Relaxed surfaces of NaLuPt6Ag2B2 (P6/mmm)

Miller indices refer to the conventional cell with roughly a = 5.5 Å, c = 7.7 Å. A slab's termination, or an adsorbate's site, needn't be the most stable one. Unless it was free, the lattice is the bulk crystal's, which may come from another functional.

A (0001) slab (4 Ag, 4 B, 2 Lu, 2 Na and 12 Pt atoms), relaxed in RPBE with the first 12 atoms held:
24
Lattice="5.5471 0 0 -2.7735 4.8039 0 0 0 28.4035" pbc="T T F"
Pt 2.774 0 6.362
Pt -1.387 2.402 6.362
Pt 1.387 2.402 6.362
Lu 0 0 7.765
B 2.774 1.601 7.83
B 0 3.203 7.83
Pt 2.774 0 9.359
Pt -1.387 2.402 9.359
Pt 1.387 2.402 9.359
Na 0 0 11.748
Ag 2.774 1.601 11.748
Ag 0 3.203 11.748
Pt 2.774 0 14.16
Pt -1.387 2.402 14.16
Pt 1.387 2.402 14.16
Lu 0 0 15.575
B 2.774 1.601 15.663
B 0 3.203 15.663
Pt 2.774 0 17.144
Pt -1.387 2.402 17.144
Pt 1.387 2.402 17.144
Na 0 0 19.099
Ag 2.774 1.601 19.566
Ag 0 3.203 19.566

A (0001) slab with H added as an adsorbate (12 Ag, 12 B, 1 H, 6 Lu, 6 Na and 36 Pt atoms), relaxed in RPBE with the first 36 atoms held:
73
Lattice="0 9.6078 0 -8.3206 4.8039 0 0 0 28.4035" pbc="T T F"
Ag -2.774 1.601 6.343
Ag -5.547 3.203 6.343
Ag 0 3.203 6.343
Ag -5.547 6.405 6.343
Ag 0 6.405 6.343
Ag -2.774 8.007 6.343
Na 0 0 6.762
Na -2.774 4.804 6.762
Na -5.547 9.608 6.762
Pt -4.16 2.402 8.769
Pt -1.387 2.402 8.769
Pt -5.547 4.804 8.769
Pt 0 4.804 8.769
Pt -6.934 7.206 8.769
Pt -4.16 7.206 8.769
Pt -1.387 7.206 8.769
Pt -2.774 9.608 8.769
Pt -6.934 12.01 8.769
Lu 0 0 10.263
B -2.774 1.601 10.263
B -5.547 3.203 10.263
B 0 3.203 10.263
Lu -2.774 4.804 10.263
B -5.547 6.405 10.263
B 0 6.405 10.263
B -2.774 8.007 10.263
Lu -5.547 9.608 10.263
Pt -4.16 2.402 11.748
Pt -1.387 2.402 11.748
Pt -5.547 4.804 11.748
Pt 0 4.804 11.748
Pt -6.934 7.206 11.748
Pt -4.16 7.206 11.748
Pt -1.387 7.206 11.748
Pt -2.774 9.608 11.748
Pt -6.934 12.01 11.748
Ag -2.769 1.611 14.14
Ag -5.541 3.211 14.14
Ag -0.006 3.191 14.14
Ag -5.554 6.394 14.14
Na -8.316 4.811 14.219
Na -2.779 4.795 14.225
Ag -0.053 6.435 14.17
Ag -2.721 7.975 14.17
Na -5.548 9.606 14.207
Pt -4.146 2.426 16.525
Pt -1.389 2.397 16.537
Pt -5.55 4.799 16.537
Pt -6.953 7.173 16.526
Pt -4.194 7.219 16.521
Pt -8.292 9.585 16.521
Pt -2.808 9.622 16.522
Pt -6.905 11.987 16.522
Pt -1.39 7.201 16.677
B -2.843 8.039 18.035
B -8.258 11.165 18.035
B -2.782 1.606 18.074
B -5.539 3.197 18.074
B -5.561 6.4 18.075
B -8.318 7.991 18.075
Lu -5.55 9.604 18.12
Lu -8.306 4.83 18.154
Lu -2.793 4.77 18.151
Pt -4.159 2.404 19.549
Pt -1.39 2.398 19.546
Pt -5.549 4.799 19.546
Pt -4.176 7.206 19.527
Pt -1.389 7.201 19.511
Pt -8.312 9.595 19.527
Pt -2.787 9.612 19.525
Pt -6.924 12 19.525
Pt -6.94 7.196 19.551
H -1.389 7.202 21.105

A (0001) slab with H added as an adsorbate (12 Ag, 12 B, 1 H, 6 Lu, 6 Na and 36 Pt atoms), relaxed in RPBE with the first 36 atoms held:
73
Lattice="0 9.6078 0 -8.3206 4.8039 0 0 0 28.4035" pbc="T T F"
Ag -2.774 1.601 6.343
Ag -5.547 3.203 6.343
Ag 0 3.203 6.343
Ag -5.547 6.405 6.343
Ag 0 6.405 6.343
Ag -2.774 8.007 6.343
Na 0 0 6.762
Na -2.774 4.804 6.762
Na -5.547 9.608 6.762
Pt -4.16 2.402 8.769
Pt -1.387 2.402 8.769
Pt -5.547 4.804 8.769
Pt 0 4.804 8.769
Pt -6.934 7.206 8.769
Pt -4.16 7.206 8.769
Pt -1.387 7.206 8.769
Pt -2.774 9.608 8.769
Pt -6.934 12.01 8.769
Lu 0 0 10.263
B -2.774 1.601 10.263
B -5.547 3.203 10.263
B 0 3.203 10.263
Lu -2.774 4.804 10.263
B -5.547 6.405 10.263
B 0 6.405 10.263
B -2.774 8.007 10.263
Lu -5.547 9.608 10.263
Pt -4.16 2.402 11.748
Pt -1.387 2.402 11.748
Pt -5.547 4.804 11.748
Pt 0 4.804 11.748
Pt -6.934 7.206 11.748
Pt -4.16 7.206 11.748
Pt -1.387 7.206 11.748
Pt -2.774 9.608 11.748
Pt -6.934 12.01 11.748
Ag -5.539 6.409 14.139
Ag -0.008 6.409 14.139
Ag -2.774 8.019 14.143
Ag -2.774 1.625 14.17
Ag -5.523 3.196 14.152
Ag -0.024 3.196 14.152
Na -8.313 4.804 14.21
Na -2.774 4.822 14.228
Na -5.554 9.608 14.21
Pt -5.554 4.829 16.531
Pt -4.15 7.207 16.529
Pt -1.397 7.207 16.529
Pt -6.907 7.255 16.517
Pt -8.314 9.633 16.531
Pt -2.774 9.616 16.538
Pt -6.961 12.058 16.517
Pt -1.373 2.407 16.597
Pt -4.174 12.015 16.597
B -2.774 1.609 18.066
B -5.582 3.24 18.058
Lu -8.302 4.811 18.123
Lu -2.774 4.861 18.141
B -5.547 6.432 18.068
B 0 6.432 18.068
B -8.285 8.044 18.058
B -2.774 8.016 18.071
Lu -5.566 9.615 18.123
Pt -5.56 4.838 19.542
Pt -6.955 7.215 19.53
Pt -4.172 7.231 19.542
Pt -1.375 7.231 19.542
Pt -8.308 9.642 19.542
Pt -2.774 9.624 19.509
Pt -6.912 12.019 19.53
Pt -4.14 2.464 19.565
Pt -1.407 2.464 19.565
H -2.774 2.716 20.708

A (0001) slab with H added as an adsorbate (12 Ag, 12 B, 1 H, 6 Lu, 6 Na and 36 Pt atoms), relaxed in RPBE with the first 36 atoms held:
73
Lattice="0 9.6078 0 -8.3206 4.8039 0 0 0 28.4035" pbc="T T F"
Ag -2.774 1.601 6.343
Ag -5.547 3.203 6.343
Ag 0 3.203 6.343
Ag -5.547 6.405 6.343
Ag 0 6.405 6.343
Ag -2.774 8.007 6.343
Na 0 0 6.762
Na -2.774 4.804 6.762
Na -5.547 9.608 6.762
Pt -4.16 2.402 8.769
Pt -1.387 2.402 8.769
Pt -5.547 4.804 8.769
Pt 0 4.804 8.769
Pt -6.934 7.206 8.769
Pt -4.16 7.206 8.769
Pt -1.387 7.206 8.769
Pt -2.774 9.608 8.769
Pt -6.934 12.01 8.769
Lu 0 0 10.263
B -2.774 1.601 10.263
B -5.547 3.203 10.263
B 0 3.203 10.263
Lu -2.774 4.804 10.263
B -5.547 6.405 10.263
B 0 6.405 10.263
B -2.774 8.007 10.263
Lu -5.547 9.608 10.263
Pt -4.16 2.402 11.748
Pt -1.387 2.402 11.748
Pt -5.547 4.804 11.748
Pt 0 4.804 11.748
Pt -6.934 7.206 11.748
Pt -4.16 7.206 11.748
Pt -1.387 7.206 11.748
Pt -2.774 9.608 11.748
Pt -6.934 12.01 11.748
Ag -5.534 3.195 14.149
Ag -0.013 3.195 14.149
Ag -5.547 6.405 14.14
Ag 0 6.405 14.14
Ag -2.774 8.022 14.149
Ag -2.774 1.601 14.168
Na -8.316 4.801 14.22
Na -2.774 4.809 14.22
Na -5.551 9.605 14.22
Pt -5.568 4.811 16.531
Pt -6.917 7.221 16.531
Pt -4.156 7.184 16.531
Pt -1.391 7.184 16.531
Pt -8.3 9.615 16.531
Pt -6.95 12.025 16.531
Pt -4.173 2.409 16.57
Pt -1.374 2.409 16.57
Pt -2.774 9.593 16.57
B -2.774 1.601 18.023
B -5.571 3.217 18.068
Lu -8.293 4.788 18.135
Lu -2.774 4.836 18.135
B -5.547 6.405 18.076
B 0 6.405 18.076
B -8.296 8.021 18.068
B -2.774 7.979 18.068
Lu -5.575 9.592 18.135
Pt -4.149 2.396 19.537
Pt -1.398 2.396 19.537
Pt -5.536 4.804 19.545
Pt -0.011 4.804 19.545
Pt -6.939 7.196 19.545
Pt -4.166 7.216 19.545
Pt -1.381 7.216 19.545
Pt -2.774 9.62 19.537
Pt -6.928 12 19.545
H -2.774 1.601 20.664

A (0001) slab with S added as an adsorbate (12 Ag, 12 B, 6 Lu, 6 Na, 36 Pt and 1 S atoms), relaxed in RPBE with the first 36 atoms held:
73
Lattice="0 9.6078 0 -8.3206 4.8039 0 0 0 28.4035" pbc="T T F"
Ag -2.774 1.601 6.343
Ag -5.547 3.203 6.343
Ag 0 3.203 6.343
Ag -5.547 6.405 6.343
Ag 0 6.405 6.343
Ag -2.774 8.007 6.343
Na 0 0 6.762
Na -2.774 4.804 6.762
Na -5.547 9.608 6.762
Pt -4.16 2.402 8.769
Pt -1.387 2.402 8.769
Pt -5.547 4.804 8.769
Pt 0 4.804 8.769
Pt -6.934 7.206 8.769
Pt -4.16 7.206 8.769
Pt -1.387 7.206 8.769
Pt -2.774 9.608 8.769
Pt -6.934 12.01 8.769
Lu 0 0 10.263
B -2.774 1.601 10.263
B -5.547 3.203 10.263
B 0 3.203 10.263
Lu -2.774 4.804 10.263
B -5.547 6.405 10.263
B 0 6.405 10.263
B -2.774 8.007 10.263
Lu -5.547 9.608 10.263
Pt -4.16 2.402 11.748
Pt -1.387 2.402 11.748
Pt -5.547 4.804 11.748
Pt 0 4.804 11.748
Pt -6.934 7.206 11.748
Pt -4.16 7.206 11.748
Pt -1.387 7.206 11.748
Pt -2.774 9.608 11.748
Pt -6.934 12.01 11.748
Ag -2.774 1.601 14.124
Ag 0 6.405 14.124
Ag -5.547 3.255 14.151
Na -2.758 4.795 14.204
Ag -5.547 6.405 14.199
Ag -8.275 7.98 14.151
Ag -2.819 7.98 14.151
Na -5.547 9.626 14.204
Na -0.016 9.599 14.204
Pt -1.429 2.445 16.51
Pt -0.059 4.819 16.51
Pt -1.344 7.249 16.51
Pt -2.715 9.623 16.51
Pt -6.918 11.951 16.51
Pt -4.176 11.951 16.51
Pt -5.547 4.767 16.618
Pt -6.966 7.225 16.618
Pt -4.128 7.225 16.618
B -0.064 3.24 18.05
B -5.547 6.405 17.996
B -2.709 8.044 18.05
B -5.547 12.736 18.05
B -2.774 1.601 18.067
Lu -2.755 4.793 18.135
B 0 6.405 18.067
Lu -5.547 9.629 18.135
Lu -0.019 9.597 18.135
Pt -1.393 2.4 19.533
Pt -5.547 4.795 19.549
Pt -0.001 4.811 19.533
Pt -6.942 7.211 19.549
Pt -4.152 7.211 19.549
Pt -1.38 7.204 19.533
Pt -2.772 9.614 19.533
Pt -6.939 12.005 19.533
Pt -4.155 12.005 19.533
S -5.547 6.405 21.32

A (0001) slab with S added as an adsorbate (12 Ag, 12 B, 6 Lu, 6 Na, 36 Pt and 1 S atoms), relaxed in RPBE with the first 36 atoms held:
73
Lattice="0 9.6078 0 -8.3206 4.8039 0 0 0 28.4035" pbc="T T F"
Pt -4.16 2.402 6.362
Pt -1.387 2.402 6.362
Pt -5.547 4.804 6.362
Pt 0 4.804 6.362
Pt -6.934 7.206 6.362
Pt -4.16 7.206 6.362
Pt -1.387 7.206 6.362
Pt -2.774 9.608 6.362
Pt -6.934 12.01 6.362
Lu 0 0 7.765
B -2.774 1.601 7.83
B -5.547 3.203 7.83
B 0 3.203 7.83
Lu -2.774 4.804 7.765
B -5.547 6.405 7.83
B 0 6.405 7.83
B -2.774 8.007 7.83
Lu -5.547 9.608 7.765
Pt -4.16 2.402 9.359
Pt -1.387 2.402 9.359
Pt -5.547 4.804 9.359
Pt 0 4.804 9.359
Pt -6.934 7.206 9.359
Pt -4.16 7.206 9.359
Pt -1.387 7.206 9.359
Pt -2.774 9.608 9.359
Pt -6.934 12.01 9.359
Na 0 0 11.748
Ag -2.774 1.601 11.748
Ag -5.547 3.203 11.748
Ag 0 3.203 11.748
Na -2.774 4.804 11.748
Ag -5.547 6.405 11.748
Ag 0 6.405 11.748
Ag -2.774 8.007 11.748
Na -5.547 9.608 11.748
Pt -1.387 2.402 14.15
Pt -5.547 4.804 14.15
Pt -1.387 7.206 14.127
Pt -4.16 2.403 14.154
Pt -0.001 4.803 14.159
Pt -6.935 7.205 14.154
Pt -4.161 7.204 14.159
Pt -2.772 9.609 14.159
Pt -6.933 12.011 14.159
Lu -5.547 9.608 15.549
B -2.769 1.599 15.64
B -5.551 3.205 15.64
B -0.004 3.205 15.64
Lu -2.766 4.816 15.621
B -5.543 6.403 15.64
Lu -0.007 9.595 15.621
B -0.014 6.413 15.657
B -2.76 7.998 15.657
Pt -1.387 2.402 17.11
Pt -5.547 4.804 17.11
Pt -6.927 7.218 17.113
Pt -4.161 7.221 17.136
Pt -1.387 7.206 17.124
Pt -8.307 9.615 17.136
Pt -2.787 9.601 17.136
Pt -6.933 11.994 17.136
Pt -4.167 11.998 17.113
Na -5.547 9.608 19.032
Na -2.668 4.986 19.443
Na -0.105 9.425 19.443
Ag -2.777 1.724 19.526
Ag -5.439 3.261 19.526
Ag -5.655 6.347 19.526
Ag -8.317 7.884 19.526
Ag -2.85 8.051 19.544
Ag -8.244 11.165 19.544
S -1.387 7.206 21.259
